Relaxed structures from a DFT study of gaseous Al(iBu); name: isobutylaluminium

They can include metastable forms and fragments. An ion may have rearranged or come apart. Learned potentials proposed many of the starting structures.

The neutral form of Al(iBu) (1 Al, 4 C and 9 H atoms, singlet), relaxed in ωB97X-D3(BJ):
14
pbc="F F F"
Al 2.002 -1.576 -0.296
C 0.498 1.37 0.035
C -0.343 0.119 0.312
C -1.02 -0.371 -0.973
C 0.531 -0.995 0.919
H 1.292 1.16 -0.708
H -0.112 2.194 -0.369
H 0.992 1.73 0.951
H -1.143 0.407 1.019
H -1.627 -1.272 -0.787
H -1.678 0.398 -1.409
H -0.27 -0.631 -1.745
H 0.97 -0.657 1.879
H -0.093 -1.876 1.174

The cation of Al(iBu) (1 Al, 4 C and 9 H atoms, charge +1, doublet), relaxed in ωB97X-D3(BJ):
14
pbc="F F F"
Al 1.818 -1.328 -0.432
C 0.518 1.35 0.044
C -0.354 0.124 0.318
C -1.001 -0.402 -0.964
C 0.458 -0.977 1.009
H 1.334 1.111 -0.683
H -0.055 2.165 -0.423
H 0.994 1.737 0.957
H -1.156 0.412 1.025
H -1.627 -1.288 -0.784
H -1.615 0.365 -1.458
H -0.226 -0.689 -1.719
H 1 -0.662 1.916
H -0.088 -1.917 1.194
